Relaxed structures from a DFT study of S on C's site at the Si core of the basal 30° Shockley partial in SiC (P63mc)

They can include metastable forms and reference structures, such as a clean host or a free molecule. Learned potentials proposed many of the starting structures, and made any amorphous part.

The defect in the dipole's cell (C447SSi448, charge +1, net moment 1 μB), relaxed in r2SCAN:
896
Lattice="19.1785 -20.1684 -0.681 18.2296 20.1684 0.7312 0 0 12.3107" pbc="T T T"
Si 11.867 0.265 0.045
C 24.315 -2.813 0.118
Si 20.793 -2.197 0.118
C 15.391 -0.329 0.084
C 17.274 -17.956 0.197
Si 20.838 -17.333 0.199
C 20.888 -5.353 0.233
Si 19.093 -4.729 0.222
C 19.036 -2.834 0.151
Si 15.484 -2.218 0.189
C 15.554 -15.433 0.288
C 20.888 -15.442 0.251
Si 19.114 -14.809 0.262
C 19.14 -12.913 0.291
C 24.501 -12.928 0.314
Si 15.585 -12.287 0.325
Si 20.924 -12.291 0.291
C 15.591 -10.403 0.324
C 20.93 -10.399 0.301
Si 17.367 -9.772 0.3
Si 22.71 -9.767 0.321
C 17.359 -7.879 0.281
C 22.701 -7.862 0.312
Si 15.579 -7.261 0.296
Si 20.911 -7.246 0.278
C 15.558 -5.376 0.268
C 26.26 -5.321 0.345
Si 13.777 -4.755 0.309
Si 24.44 -4.709 0.256
C 13.737 -2.862 0.274
Si 10.249 -2.318 0.336
C 13.806 -12.903 0.364
C 10.257 -10.391 0.426
C 26.286 -10.406 0.383
Si 12.036 -9.773 0.375
C 12.032 -7.892 0.355
Si 10.253 -7.285 0.416
Si 26.271 -7.248 0.378
C 10.249 -5.413 0.42
Si 28.071 -9.778 0.452
C 28.065 -7.86 0.481
Si 8.479 -4.784 0.495
C 8.487 -2.906 0.535
C 31.686 -5.354 0.611
Si 29.915 -4.708 0.554
C 29.994 -2.804 0.643
Si 8.667 0.247 0.591
C 3.224 -2.845 0.67
Si 5.002 -2.221 0.652
Si 31.808 -2.19 0.706
C 5.076 -0.327 0.75
C 31.896 -0.294 0.849
Si 3.329 0.312 0.78
Si 35.431 0.323 0.845
Si 30.166 0.363 0.91
C 3.427 2.203 0.876
Si 7.051 2.786 0.939
C 8.848 2.115 0.989
C 30.208 2.25 1.027
Si 33.745 2.848 0.966
C 7.09 4.685 0.997
Si 5.303 5.336 0.965
Si 7.111 7.855 1.04
Si 28.483 2.974 1.141
Si 10.698 5.295 1.122
Si 32.02 5.378 1.07
C 10.691 7.211 1.124
C 28.49 4.826 1.162
Si 26.71 5.423 1.237
C 26.709 7.298 1.229
Si 12.474 7.849 1.206
Si 28.488 7.906 1.171
C 12.468 9.751 1.217
Si 24.927 10.4 1.227
C 24.93 12.281 1.223
C 24.995 2.256 1.311
C 12.497 4.684 1.258
C 23.181 4.755 1.318
Si 16.076 5.349 1.326
Si 21.402 5.375 1.339
C 16.053 7.245 1.283
C 21.384 7.265 1.308
Si 17.829 7.876 1.304
Si 23.154 7.898 1.282
C 17.82 9.765 1.293
C 23.151 9.777 1.265
Si 14.254 10.386 1.264
Si 19.599 10.399 1.293
C 14.26 12.288 1.287
C 19.608 12.292 1.301
Si 12.483 12.917 1.254
Si 17.834 12.914 1.311
Si 23.161 12.909 1.27
C 17.86 14.803 1.345
C 23.177 14.792 1.302
Si 16.093 15.436 1.347
Si 21.415 15.431 1.34
Si 25.054 0.366 1.425
C 14.339 2.19 1.42
C 19.703 2.217 1.422
Si 12.523 2.785 1.352
Si 17.914 2.839 1.423
Si 23.217 2.871 1.365
C 17.864 4.727 1.356
C 16.146 17.333 1.411
Si 17.935 17.964 1.425
C 23.332 -0.295 1.513
Si 19.797 0.323 1.526
C 18.01 19.859 1.501
C 18.053 -0.321 1.569
Si 14.448 0.299 1.597
C 19.934 -17.959 1.724
Si 18.171 -17.328 1.744
C 16.386 -2.846 1.728
C 21.709 -2.821 1.684
S 27.262 -2.687 1.736
Si 18.138 -2.209 1.679
Si 23.466 -2.173 1.666
C 12.66 -0.351 1.692
C 18.216 -15.439 1.796
Si 16.448 -14.804 1.826
Si 21.793 -14.817 1.799
C 21.817 -12.917 1.828
Si 18.251 -12.29 1.834
Si 23.604 -12.299 1.85
C 18.258 -10.402 1.838
Si 20.035 -9.769 1.836
C 14.693 -7.881 1.844
C 20.027 -7.872 1.819
Si 18.242 -7.253 1.812
C 18.219 -5.365 1.774
C 23.572 -5.331 1.809
Si 16.434 -4.739 1.788
Si 21.765 -4.717 1.766
Si 12.824 -2.234 1.805
C 16.471 -12.912 1.855
Si 12.924 -12.274 1.913
C 12.927 -10.398 1.905
C 23.606 -10.399 1.867
Si 14.701 -9.771 1.865
Si 25.389 -9.773 1.913
C 25.382 -7.857 1.919
Si 12.911 -7.266 1.881
Si 23.589 -7.237 1.855
C 12.892 -5.38 1.865
Si 27.203 -4.904 1.904
Si 11.112 -4.758 1.942
C 11.065 -2.832 1.95
Si 9.364 -9.773 1.974
C 9.363 -7.899 1.961
Si 7.59 -7.275 2.021
Si 28.987 -7.262 2.041
C 7.599 -5.4 2.045
C 29.005 -5.345 2.066
Si 5.841 -4.75 2.106
Si 7.666 -2.259 2.117
Si 32.602 -4.726 2.175
C 5.878 -2.856 2.165
Si 2.355 -2.209 2.22
C 7.827 -0.367 2.195
C 32.666 -2.826 2.256
Si 34.461 -2.202 2.283
Si 29.373 -2.108 2.26
C 2.424 -0.314 2.297
Si 0.674 0.319 2.322
Si 6.027 0.287 2.278
C 34.534 -0.306 2.376
Si 32.782 0.335 2.415
Si 27.647 0.54 2.351
C 6.126 2.175 2.446
Si 4.345 2.819 2.432
C 29.315 -0.269 2.48
C 32.851 2.222 2.502
C 4.395 4.713 2.489
Si 9.78 2.726 2.619
Si 31.101 2.868 2.57
C 9.791 4.645 2.626
C 31.127 4.753 2.616
Si 8.001 5.307 2.56
C 8.008 7.22 2.585
C 27.625 2.358 2.705
Si 29.372 5.42 2.693
C 29.377 7.296 2.702
Si 9.794 7.844 2.654
C 9.789 9.752 2.682
Si 11.577 10.381 2.749
Si 25.854 2.921 2.82
C 25.83 4.79 2.794
Si 13.395 5.328 2.799
Si 24.054 5.399 2.841
C 13.376 7.23 2.761
C 18.722 7.255 2.849
C 24.044 7.282 2.819
Si 15.156 7.864 2.811
Si 20.494 7.886 2.845
Si 25.818 7.906 2.775
C 15.147 9.757 2.809
C 20.488 9.77 2.83
C 25.816 9.778 2.757
Si 16.93 10.392 2.83
Si 22.264 10.403 2.809
C 11.584 12.289 2.779
C 16.938 12.289 2.846
C 22.271 12.29 2.811
Si 15.162 12.911 2.836
Si 20.5 12.915 2.841
C 11.606 2.136 2.895
C 22.353 2.232 2.923
Si 15.236 2.824 2.947
Si 20.571 2.851 2.947
C 15.19 4.714 2.866
C 20.526 4.737 2.89
Si 18.743 5.362 2.887
C 15.192 14.804 2.872
C 20.522 14.801 2.873
Si 18.757 15.435 2.894
C 26.043 -0.231 2.99
Si 22.433 0.341 3.037
C 17.035 2.207 2.971
C 18.803 17.329 2.953
C 15.399 -0.334 3.127
C 20.691 -0.31 3.084
Si 17.143 0.312 3.083
C 19.039 -2.834 3.232
C 24.427 -2.791 3.249
Si 20.796 -2.196 3.203
C 17.274 -17.956 3.275
Si 20.839 -17.333 3.274
C 20.888 -15.443 3.328
Si 19.115 -14.809 3.339
C 15.559 -5.376 3.342
C 20.889 -5.354 3.313
Si 19.094 -4.729 3.302
Si 24.467 -4.702 3.345
C 13.738 -2.867 3.33
Si 15.484 -2.222 3.254
Si 11.789 0.255 3.293
C 15.554 -15.433 3.365
C 13.806 -12.903 3.442
C 19.14 -12.914 3.368
C 24.499 -12.925 3.391
Si 15.585 -12.287 3.401
Si 20.924 -12.292 3.368
C 15.591 -10.404 3.399
C 20.93 -10.399 3.378
Si 17.367 -9.772 3.377
Si 22.71 -9.768 3.399
C 12.032 -7.893 3.432
C 17.359 -7.88 3.356
C 22.701 -7.863 3.39
Si 15.579 -7.261 3.373
Si 20.911 -7.247 3.357
C 26.275 -5.327 3.444
Si 13.778 -4.758 3.381
Si 26.134 -2.043 3.444
C 10.257 -10.389 3.504
C 26.287 -10.407 3.463
Si 12.036 -9.773 3.451
Si 28.073 -9.781 3.533
Si 10.252 -7.286 3.484
Si 26.278 -7.252 3.478
C 10.247 -5.416 3.49
C 28.07 -7.865 3.559
Si 8.476 -4.79 3.584
C 8.474 -2.917 3.646
Si 10.227 -2.316 3.596
C 31.694 -5.359 3.69
Si 29.928 -4.715 3.655
C 3.225 -2.844 3.742
Si 5.003 -2.221 3.722
C 30.048 -2.819 3.794
Si 31.835 -2.186 3.832
C 5.085 -0.326 3.793
Si 3.333 0.312 3.837
Si 8.593 0.262 3.841
Si 35.435 0.323 3.926
C 31.886 -0.291 3.954
Si 30.136 0.374 4.035
C 3.43 2.202 3.95
Si 7.037 2.802 4.024
Si 33.747 2.849 4.045
Si 5.3 5.341 4.043
C 8.813 2.138 4.086
C 30.215 2.25 4.118
C 7.082 4.695 4.076
Si 32.021 5.378 4.149
Si 7.111 7.854 4.119
C 10.217 -0.507 4.159
Si 28.479 2.93 4.231
C 28.487 4.802 4.243
Si 10.7 5.295 4.197
C 10.691 7.21 4.201
Si 28.488 7.909 4.249
C 12.503 4.688 4.329
Si 26.714 5.418 4.316
C 26.71 7.295 4.307
Si 12.475 7.848 4.285
C 12.469 9.75 4.298
C 23.151 9.777 4.342
Si 14.255 10.385 4.343
Si 24.928 10.401 4.303
C 24.931 12.282 4.299
Si 12.487 12.913 4.336
Si 23.161 12.91 4.346
C 24.995 2.272 4.386
Si 12.536 2.795 4.424
Si 23.217 2.874 4.441
C 17.863 4.726 4.434
C 23.181 4.757 4.395
Si 16.074 5.348 4.404
Si 21.402 5.377 4.416
C 16.052 7.245 4.362
C 21.384 7.266 4.385
Si 17.828 7.875 4.382
Si 23.154 7.899 4.359
C 17.82 9.764 4.371
Si 19.6 10.399 4.371
C 14.263 12.286 4.366
C 19.608 12.291 4.379
Si 17.835 12.913 4.39
C 17.862 14.803 4.424
C 23.177 14.792 4.375
Si 16.095 15.436 4.428
Si 21.415 15.431 4.415
Si 25.094 0.396 4.505
C 14.355 2.192 4.492
C 19.7 2.217 4.5
Si 17.91 2.837 4.501
C 16.151 17.332 4.495
Si 17.938 17.963 4.505
C 18.034 -0.319 4.649
C 23.354 -0.286 4.577
Si 19.786 0.323 4.606
C 18.012 19.859 4.582
C 12.845 -0.366 4.748
Si 14.532 0.298 4.659
C 19.937 -17.96 4.802
Si 18.172 -17.329 4.822
Si 21.773 -4.72 4.843
C 16.374 -2.842 4.806
C 21.719 -2.821 4.759
Si 18.131 -2.208 4.757
Si 23.476 -2.171 4.761
C 18.217 -15.439 4.874
Si 16.448 -14.804 4.905
Si 21.79 -14.813 4.877
C 16.47 -12.912 4.933
C 21.816 -12.915 4.906
Si 18.251 -12.29 4.912
Si 23.604 -12.298 4.929
C 18.257 -10.402 4.916
C 23.607 -10.399 4.945
Si 14.706 -9.777 4.943
Si 20.035 -9.77 4.914
C 14.703 -7.894 4.921
C 20.025 -7.873 4.897
Si 18.24 -7.254 4.89
Si 23.591 -7.237 4.933
C 12.925 -5.419 4.942
C 18.216 -5.365 4.852
C 23.579 -5.337 4.884
Si 16.429 -4.738 4.866
C 27.209 -2.73 4.904
Si 12.869 -2.26 4.878
Si 12.924 -12.273 4.991
C 12.928 -10.396 4.983
Si 25.39 -9.772 4.994
C 9.366 -7.89 5.039
C 25.382 -7.858 5.003
Si 12.928 -7.286 4.959
Si 11.152 -4.837 5.016
Si 27.198 -4.667 4.986
C 11.165 -3.008 5.018
Si 9.366 -9.769 5.052
Si 7.589 -7.277 5.101
Si 28.971 -7.233 5.12
C 7.591 -5.405 5.125
C 28.98 -5.319 5.14
Si 5.831 -4.756 5.185
C 5.846 -2.87 5.245
Si 7.603 -2.251 5.199
Si 32.605 -4.728 5.257
Si 2.363 -2.209 5.299
Si 29.055 -2.139 5.263
C 7.615 -0.358 5.295
C 32.685 -2.833 5.35
Si 34.469 -2.201 5.37
C 2.443 -0.313 5.374
Si 0.683 0.318 5.4
Si 5.93 0.303 5.37
C 29.174 -0.258 5.527
C 34.542 -0.305 5.455
Si 32.794 0.337 5.491
C 6.102 2.189 5.526
Si 4.335 2.831 5.512
C 32.855 2.224 5.583
C 4.388 4.72 5.567
Si 8.003 5.308 5.637
Si 9.799 2.739 5.687
Si 31.105 2.871 5.65
C 9.797 4.652 5.703
C 31.129 4.755 5.695
C 8.009 7.221 5.663
Si 9.794 7.844 5.732
C 27.592 2.373 5.778
Si 29.374 5.423 5.763
C 13.375 7.228 5.841
C 29.377 7.297 5.776
C 9.789 9.752 5.761
C 25.817 9.78 5.834
Si 11.573 10.387 5.827
C 10.244 -0.515 5.897
Si 25.838 2.938 5.897
C 15.188 4.713 5.947
C 25.823 4.802 5.874
Si 13.393 5.324 5.88
Si 24.05 5.405 5.919
C 18.722 7.256 5.927
C 24.043 7.286 5.896
Si 15.155 7.863 5.89
Si 20.494 7.886 5.922
Si 25.818 7.907 5.851
C 15.146 9.757 5.887
C 20.488 9.771 5.907
Si 16.93 10.392 5.909
Si 22.264 10.404 5.886
C 11.573 12.298 5.856
C 16.939 12.288 5.924
C 22.272 12.292 5.889
Si 15.163 12.911 5.915
Si 20.501 12.915 5.919
C 25.948 -0.285 6.035
C 11.637 2.154 5.954
C 22.355 2.233 5.999
Si 15.232 2.823 6.028
Si 20.572 2.851 6.023
C 20.527 4.738 5.967
Si 18.744 5.362 5.965
C 15.194 14.802 5.951
C 20.524 14.802 5.952
Si 18.759 15.436 5.973
C 18.808 17.33 6.034
Si 22.441 0.341 6.104
Si 27.594 0.558 6.141
C 17.032 2.207 6.052
C 15.389 -0.329 6.238
C 20.696 -0.31 6.155
Si 11.867 0.265 6.2
Si 17.137 0.313 6.18
C 19.039 -2.834 6.305
C 24.426 -2.801 6.324
Si 15.482 -2.218 6.343
Si 20.798 -2.198 6.277
C 17.275 -17.956 6.354
Si 20.838 -17.332 6.354
C 15.554 -15.433 6.445
C 20.888 -15.442 6.406
Si 19.115 -14.809 6.417
C 19.14 -12.913 6.446
Si 20.924 -12.292 6.446
C 17.358 -7.88 6.435
Si 20.911 -7.247 6.433
C 15.557 -5.376 6.422
C 20.889 -5.355 6.387
Si 19.095 -4.73 6.377
Si 24.467 -4.7 6.425
C 13.736 -2.862 6.428
Si 26.204 -2.136 6.366
C 13.805 -12.903 6.52
C 24.501 -12.928 6.469
Si 15.585 -12.287 6.481
C 15.591 -10.404 6.479
C 20.93 -10.399 6.456
C 26.288 -10.406 6.541
Si 12.036 -9.773 6.53
Si 17.366 -9.773 6.455
Si 22.71 -9.767 6.476
C 12.032 -7.892 6.51
C 22.7 -7.864 6.467
Si 15.578 -7.261 6.451
Si 26.284 -7.218 6.549
C 26.279 -5.3 6.509
Si 13.777 -4.755 6.464
Si 10.248 -2.318 6.491
C 10.257 -10.39 6.581
Si 28.071 -9.773 6.609
C 28.066 -7.856 6.636
Si 10.252 -7.285 6.571
C 10.249 -5.413 6.575
Si 8.479 -4.784 6.651
Si 29.905 -4.699 6.717
C 8.487 -2.906 6.691
Si 8.667 0.247 6.746
C 31.68 -5.35 6.765
C 3.226 -2.845 6.826
C 29.952 -2.801 6.794
Si 5.002 -2.221 6.808
Si 31.773 -2.19 6.873
C 5.076 -0.327 6.906
Si 3.329 0.312 6.936
C 31.887 -0.295 7.007
Si 35.433 0.323 7.005
C 3.427 2.203 7.031
Si 30.151 0.348 7.082
C 8.848 2.115 7.145
Si 7.051 2.786 7.094
Si 33.746 2.849 7.125
Si 5.303 5.336 7.12
C 30.204 2.244 7.187
C 7.09 4.685 7.152
Si 32.02 5.378 7.228
Si 7.112 7.856 7.197
Si 28.482 2.976 7.299
C 28.491 4.828 7.318
Si 10.698 5.295 7.278
C 10.691 7.211 7.281
Si 28.488 7.907 7.327
C 12.497 4.684 7.413
Si 26.711 5.427 7.392
C 16.053 7.246 7.439
C 26.709 7.301 7.384
Si 12.474 7.851 7.363
Si 23.154 7.9 7.438
C 12.466 9.753 7.375
C 17.82 9.765 7.449
C 23.151 9.777 7.42
Si 14.252 10.388 7.42
Si 19.599 10.399 7.448
Si 24.928 10.401 7.382
C 14.257 12.29 7.443
C 24.931 12.281 7.378
Si 12.478 12.921 7.412
Si 23.161 12.909 7.425
C 24.994 2.257 7.461
Si 12.523 2.785 7.508
Si 23.217 2.871 7.519
C 17.864 4.727 7.511
C 23.181 4.756 7.473
Si 16.075 5.35 7.482
Si 21.401 5.376 7.494
C 21.384 7.266 7.463
Si 17.829 7.876 7.46
C 19.608 12.292 7.457
Si 17.834 12.914 7.468
C 17.862 14.803 7.502
C 23.178 14.791 7.458
Si 16.094 15.436 7.507
Si 21.416 15.431 7.496
Si 25.061 0.36 7.577
C 14.339 2.19 7.575
C 19.7 2.218 7.576
Si 17.912 2.839 7.577
C 16.153 17.332 7.578
Si 17.938 17.964 7.586
C 18.049 -0.321 7.721
C 23.331 -0.295 7.665
Si 19.792 0.324 7.679
C 18.011 19.859 7.659
C 21.711 -2.823 7.833
Si 18.132 -2.21 7.83
Si 23.478 -2.181 7.822
C 12.66 -0.351 7.848
Si 14.447 0.299 7.752
C 19.935 -17.958 7.88
Si 18.172 -17.327 7.9
C 18.217 -5.366 7.927
Si 16.433 -4.739 7.942
Si 21.77 -4.72 7.919
C 16.381 -2.847 7.88
C 18.217 -15.438 7.952
Si 16.449 -14.803 7.982
Si 21.793 -14.816 7.954
C 16.471 -12.912 8.01
C 21.818 -12.916 7.983
Si 18.251 -12.29 7.99
Si 23.605 -12.297 8.005
C 18.257 -10.402 7.993
C 23.608 -10.398 8.022
Si 14.701 -9.771 8.021
Si 20.035 -9.77 7.991
C 14.692 -7.881 7.999
C 20.025 -7.874 7.973
Si 12.911 -7.266 8.037
Si 18.241 -7.254 7.966
Si 23.591 -7.235 8.009
C 12.892 -5.38 8.02
C 23.573 -5.338 7.961
C 27.203 -2.721 7.964
Si 12.824 -2.234 7.96
Si 12.924 -12.273 8.069
C 12.927 -10.397 8.061
Si 9.365 -9.773 8.129
Si 25.391 -9.765 8.068
C 9.363 -7.898 8.116
C 25.384 -7.849 8.073
Si 11.112 -4.758 8.098
Si 27.19 -4.658 8.06
C 11.065 -2.832 8.105
Si 7.591 -7.275 8.177
Si 28.968 -7.226 8.195
C 7.599 -5.4 8.2
C 28.975 -5.317 8.217
Si 5.841 -4.75 8.262
Si 32.59 -4.723 8.33
C 5.879 -2.856 8.321
Si 7.666 -2.259 8.273
Si 29.054 -2.157 8.328
C 32.64 -2.825 8.409
Si 2.357 -2.209 8.377
Si 34.444 -2.201 8.439
C 7.828 -0.367 8.35
Si 6.028 0.287 8.434
C 2.425 -0.313 8.453
C 34.527 -0.305 8.532
Si 0.675 0.32 8.478
Si 27.629 0.554 8.501
C 29.269 -0.291 8.623
Si 32.771 0.331 8.571
C 6.127 2.175 8.601
Si 4.346 2.819 8.587
C 4.395 4.713 8.644
C 32.848 2.22 8.659
Si 31.096 2.864 8.727
Si 8.001 5.307 8.715
C 8.008 7.22 8.741
Si 9.78 2.726 8.775
C 9.791 4.645 8.781
C 31.126 4.75 8.772
Si 29.371 5.42 8.85
Si 9.793 7.847 8.809
C 9.787 9.756 8.837
C 27.615 2.37 8.86
C 25.827 4.798 8.947
C 13.376 7.231 8.917
C 29.376 7.296 8.858
Si 25.818 7.906 8.93
C 25.816 9.778 8.913
Si 11.571 10.39 8.905
C 11.57 12.301 8.934
Si 25.848 2.93 8.968
C 15.19 4.714 9.021
C 20.525 4.739 9.045
Si 13.395 5.328 8.954
Si 18.743 5.363 9.042
Si 24.052 5.403 8.995
C 18.721 7.256 9.005
C 24.043 7.285 8.974
Si 15.155 7.865 8.967
Si 20.493 7.886 9
C 15.146 9.759 8.965
C 20.488 9.771 8.985
Si 16.928 10.393 8.986
Si 22.264 10.404 8.964
C 16.936 12.291 9.001
C 22.271 12.291 8.967
Si 15.158 12.914 8.992
Si 20.5 12.915 8.996
C 15.184 14.807 9.028
C 20.523 14.801 9.029
Si 18.758 15.435 9.05
C 26.037 -0.24 9.126
C 11.606 2.136 9.05
C 17.035 2.207 9.126
C 22.348 2.235 9.075
Si 15.236 2.824 9.102
Si 20.568 2.852 9.1
C 18.807 17.329 9.111
C 20.683 -0.31 9.233
Si 17.142 0.312 9.238
Si 22.424 0.342 9.182
Si 20.78 -2.198 9.344
C 15.399 -0.334 9.283
C 17.274 -17.956 9.43
Si 20.839 -17.333 9.43
C 19.026 -2.835 9.379
C 24.417 -2.791 9.388
Si 15.483 -2.222 9.409
Si 26.203 -2.111 9.396
Si 11.79 0.255 9.449
C 15.554 -15.433 9.52
C 20.889 -15.442 9.484
Si 19.115 -14.809 9.494
C 19.14 -12.914 9.524
C 24.499 -12.924 9.547
Si 20.924 -12.292 9.523
C 20.929 -10.4 9.533
Si 17.367 -9.772 9.532
C 17.359 -7.88 9.512
C 22.698 -7.867 9.542
Si 15.579 -7.261 9.528
Si 20.909 -7.248 9.509
C 15.558 -5.376 9.497
C 20.884 -5.357 9.463
Si 13.778 -4.758 9.537
Si 19.091 -4.73 9.453
Si 24.464 -4.696 9.495
C 13.737 -2.867 9.485
C 13.806 -12.902 9.597
Si 15.585 -12.287 9.556
C 15.591 -10.403 9.554
C 26.288 -10.406 9.616
Si 12.036 -9.773 9.606
Si 22.709 -9.768 9.552
C 12.033 -7.892 9.587
Si 10.253 -7.286 9.64
Si 26.28 -7.216 9.62
C 10.247 -5.416 9.646
C 26.273 -5.3 9.588
C 10.256 -10.389 9.66
Si 28.07 -9.771 9.686
C 28.064 -7.853 9.714
Si 8.477 -4.79 9.74
C 31.675 -5.35 9.843
Si 29.897 -4.701 9.795
C 8.474 -2.917 9.802
Si 10.228 -2.316 9.752
C 3.227 -2.844 9.898
C 29.93 -2.803 9.887
Si 5.004 -2.221 9.877
C 5.086 -0.326 9.949
Si 31.755 -2.186 9.954
Si 3.334 0.312 9.993
Si 8.594 0.262 9.996
C 31.863 -0.293 10.102
Si 35.432 0.323 10.079
C 3.43 2.202 10.106
Si 30.106 0.353 10.171
C 8.813 2.138 10.241
Si 7.037 2.802 10.179
Si 33.745 2.849 10.199
C 7.082 4.695 10.231
Si 5.3 5.341 10.199
C 10.217 -0.506 10.314
C 30.204 2.239 10.27
Si 32.021 5.378 10.303
Si 7.111 7.856 10.273
Si 28.474 2.928 10.384
C 28.485 4.801 10.4
Si 10.7 5.295 10.352
C 10.691 7.212 10.356
Si 12.474 7.851 10.44
Si 28.487 7.909 10.405
C 24.987 2.284 10.527
C 12.503 4.688 10.484
C 23.178 4.761 10.549
Si 26.712 5.418 10.47
C 16.052 7.245 10.517
C 21.383 7.268 10.54
C 26.709 7.296 10.463
Si 17.828 7.876 10.537
Si 23.153 7.899 10.515
C 12.466 9.754 10.452
C 17.82 9.765 10.526
C 23.151 9.777 10.498
Si 14.251 10.388 10.497
Si 19.599 10.399 10.526
Si 24.928 10.402 10.459
C 14.256 12.291 10.521
C 19.607 12.292 10.535
C 24.931 12.282 10.454
Si 12.476 12.922 10.488
Si 17.833 12.914 10.545
Si 23.162 12.91 10.501
C 23.178 14.792 10.53
Si 25.077 0.408 10.608
C 14.356 2.192 10.647
Si 12.536 2.795 10.579
Si 23.212 2.879 10.591
C 17.863 4.726 10.589
Si 16.074 5.348 10.56
Si 21.4 5.379 10.571
C 17.859 14.804 10.579
Si 16.091 15.437 10.581
Si 21.416 15.431 10.571
C 16.145 17.332 10.645
C 23.34 -0.284 10.718
C 19.7 2.217 10.656
Si 17.91 2.837 10.656
Si 17.935 17.964 10.658
C 18.01 19.859 10.736
C 18.033 -0.32 10.804
Si 14.533 0.298 10.814
Si 19.785 0.323 10.759
C 21.682 -2.823 10.894
Si 18.129 -2.208 10.91
Si 23.427 -2.174 10.857
C 12.845 -0.366 10.904
C 19.937 -17.96 10.957
Si 18.172 -17.329 10.976
C 18.217 -15.439 11.029
Si 21.79 -14.812 11.032
Si 18.24 -7.253 11.045
C 18.215 -5.364 11.007
C 23.566 -5.343 11.031
Si 16.428 -4.737 11.022
Si 21.763 -4.72 10.991
C 16.373 -2.843 10.961
C 27.169 -2.728 11.023
Si 12.87 -2.26 11.034
Si 16.448 -14.804 11.059
C 16.47 -12.911 11.088
C 21.816 -12.915 11.062
Si 12.924 -12.273 11.146
Si 18.251 -12.29 11.067
Si 23.604 -12.298 11.084
C 12.928 -10.396 11.138
C 18.257 -10.402 11.071
C 23.606 -10.399 11.1
Si 14.706 -9.776 11.098
Si 20.035 -9.77 11.069
Si 25.389 -9.771 11.142
C 14.704 -7.894 11.077
C 20.025 -7.873 11.052
C 25.379 -7.857 11.143
Si 12.928 -7.286 11.114
Si 23.586 -7.239 11.081
C 12.925 -5.419 11.097
Si 27.182 -4.66 11.132
Si 9.366 -9.769 11.207
C 9.366 -7.891 11.195
Si 11.152 -4.837 11.172
C 11.165 -3.008 11.174
Si 7.589 -7.277 11.256
Si 28.966 -7.227 11.271
C 7.591 -5.405 11.281
C 28.971 -5.314 11.298
Si 5.831 -4.756 11.34
Si 32.596 -4.727 11.403
C 5.846 -2.87 11.4
Si 7.603 -2.251 11.355
Si 29.02 -2.147 11.42
C 32.658 -2.83 11.473
Si 2.362 -2.209 11.453
Si 34.454 -2.201 11.509
C 7.616 -0.357 11.451
C 2.443 -0.313 11.529
Si 5.931 0.303 11.525
C 34.536 -0.306 11.604
Si 0.682 0.318 11.554
Si 32.787 0.336 11.634
C 29.165 -0.266 11.69
C 6.102 2.189 11.682
C 32.852 2.223 11.733
Si 4.335 2.831 11.667
C 4.388 4.721 11.722
Si 9.799 2.739 11.842
Si 31.102 2.87 11.796
C 31.128 4.754 11.847
Si 8.003 5.308 11.792
C 8.008 7.221 11.818
C 27.589 2.366 11.935
C 9.797 4.653 11.858
Si 29.373 5.423 11.917
C 29.377 7.297 11.932
Si 9.794 7.845 11.886
C 9.788 9.754 11.914
Si 25.833 2.932 12.047
C 25.821 4.798 12.029
Si 13.393 5.324 12.035
C 13.375 7.228 11.995
Si 15.155 7.864 12.044
Si 25.818 7.907 12.007
C 15.146 9.758 12.041
C 25.817 9.78 11.99
Si 11.571 10.39 11.982
Si 22.264 10.404 12.042
C 11.57 12.301 12.013
C 22.272 12.292 12.044
C 10.244 -0.515 12.053
C 11.637 2.154 12.109
C 15.189 4.713 12.102
C 20.527 4.737 12.122
Si 18.744 5.362 12.12
Si 24.049 5.404 12.073
C 18.722 7.256 12.082
C 24.042 7.285 12.052
Si 20.494 7.886 12.078
C 20.488 9.771 12.063
Si 16.929 10.393 12.063
C 16.937 12.289 12.078
Si 15.16 12.912 12.069
Si 20.5 12.915 12.074
C 15.187 14.805 12.104
C 20.524 14.802 12.106
Si 18.758 15.436 12.126
Si 25.968 -2.05 12.226
C 25.909 -0.224 12.156
C 17.033 2.207 12.208
C 22.357 2.234 12.154
Si 15.233 2.823 12.183
Si 20.573 2.851 12.179
C 18.807 17.331 12.186
C 20.697 -0.31 12.311
Si 17.139 0.313 12.336
Si 22.441 0.342 12.252
Si 27.589 0.549 12.295
